Relaxed structures: CsY2CAs

In CsY2CAs, one C atom in 6 was replaced by N, Si or P. All runs used one cell of 30 atoms, in which the atoms and the lattice relaxed.

CsY2CAs (P4mm), relaxed in PBEsol (VASP):
{"group": "P4mm", "cell": {"a": 4.753, "c": 7.437}, "sites": [["As", "1a", 0, 0, 0.3458], ["C", "1b", 0.5, 0.5, 0.6335], ["Cs", "1b", 0.5, 0.5, 0.0847], ["Y", "2c", 0, 0.5, 0.5592]]}

N substituting for C in CsY2CAs (P4mm), 1 in 6, spin-polarized, relaxed in PBEsol (VASP):
30
Lattice="-4.7263 -4.7266 -7.4198 4.7263 4.7266 -7.4198 9.4593 -4.7334 0" pbc="T T T"
C 7.127 -2.366 -12.138
C 2.374 -2.34 -12.124
Y 7.102 -4.73 -11.586
Y 0.006 -2.361 -11.583
Y 4.737 -2.364 -11.583
Y 9.482 -2.37 -11.562
Y 2.366 0.019 -11.56
As 4.736 -4.732 -9.979
As 0.014 0.011 -9.974
As 4.72 0.011 -9.986
Cs -2.363 -2.363 -8.083
Cs 2.352 -7.09 -8.05
Cs 2.381 -2.37 -8.05
Cs 7.093 -2.356 -8.048
Cs 7.092 2.349 -8.048
Cs 2.363 2.363 -8.004
C 2.333 -2.368 -4.718
C 7.085 -2.393 -4.704
C 2.363 2.363 -4.721
N -2.363 -2.363 -4.598
Y 2.367 -4.73 -4.172
Y 4.723 -2.369 -4.163
Y 9.454 -2.373 -4.163
Y 2.357 -0.004 -4.166
Y 7.093 -0.003 -4.154
Y 7.094 -4.753 -4.14
Y -0.023 -2.363 -4.143
As 4.739 -4.744 -2.567
As 9.446 -4.744 -2.554
As 4.723 -0.001 -2.56

Si substituting for C in CsY2CAs (P4mm), 1 in 6, relaxed in PBEsol (VASP):
30
Lattice="-4.8134 -4.8157 -7.5735 4.8134 4.8157 -7.5735 9.6298 -4.8187 0" pbc="T T T"
C 2.42 -2.454 -12.264
C 7.198 -2.414 -12.269
Y 7.218 -4.848 -11.853
Y -0.005 -2.434 -11.882
Y 4.844 -2.442 -11.726
Y 9.479 -2.416 -11.692
Y 2.424 -0.171 -11.722
As -0.038 -0.071 -10.269
As 4.858 -4.862 -10.237
As 4.847 -0.033 -10.172
Cs -2.407 -2.408 -8.586
Cs 2.407 2.408 -8.259
Cs 2.575 -7.218 -8.157
Cs 7.159 -2.508 -8.155
Cs 2.242 -2.416 -8.157
Cs 7.284 2.506 -8.155
Si -2.407 -2.408 -5.292
C 2.407 2.408 -4.84
C 2.432 -2.404 -4.695
C 7.21 -2.364 -4.69
Y 9.635 -2.385 -4.308
Y 2.412 0.029 -4.28
Y 2.408 -4.817 -4.194
Y 4.786 -2.377 -4.152
Y 7.205 -4.648 -4.149
Y 0.151 -2.403 -4.119
Y 7.222 -0.001 -4.118
As 9.668 -4.747 -2.695
As 4.772 0.043 -2.663
As 4.783 -4.785 -2.599

P substituting for C in CsY2CAs (P4mm), 1 in 6, spin-polarized, relaxed in PBEsol (VASP):
30
Lattice="-4.8012 -4.7952 -7.5155 4.8012 4.7952 -7.5155 9.6066 -4.7995 0" pbc="T T T"
C 2.415 -2.439 -12.207
C 7.184 -2.406 -12.22
Y -0.006 -2.418 -11.769
Y 7.203 -4.821 -11.746
Y 4.826 -2.427 -11.668
Y 9.464 -2.404 -11.63
Y 2.413 -0.158 -11.638
As -0.019 -0.043 -10.161
As 4.839 -4.829 -10.136
As 4.826 -0.017 -10.106
Cs -2.401 -2.398 -8.439
Cs 2.401 2.398 -8.16
Cs 2.464 -7.189 -8.116
Cs 2.341 -2.406 -8.116
Cs 7.167 -2.43 -8.112
Cs 7.241 2.425 -8.112
P -2.401 -2.398 -5.117
C 2.401 2.398 -4.789
C 2.422 -2.393 -4.704
C 7.191 -2.361 -4.692
Y 9.612 -2.382 -4.253
Y 2.403 -4.797 -4.191
Y 4.78 -2.373 -4.153
Y 2.404 0.022 -4.231
Y 7.194 -4.642 -4.122
Y 0.143 -2.395 -4.114
Y 7.204 -0.002 -4.104
As 4.781 -4.783 -2.59
As 9.626 -4.757 -2.646
As 4.768 0.029 -2.62
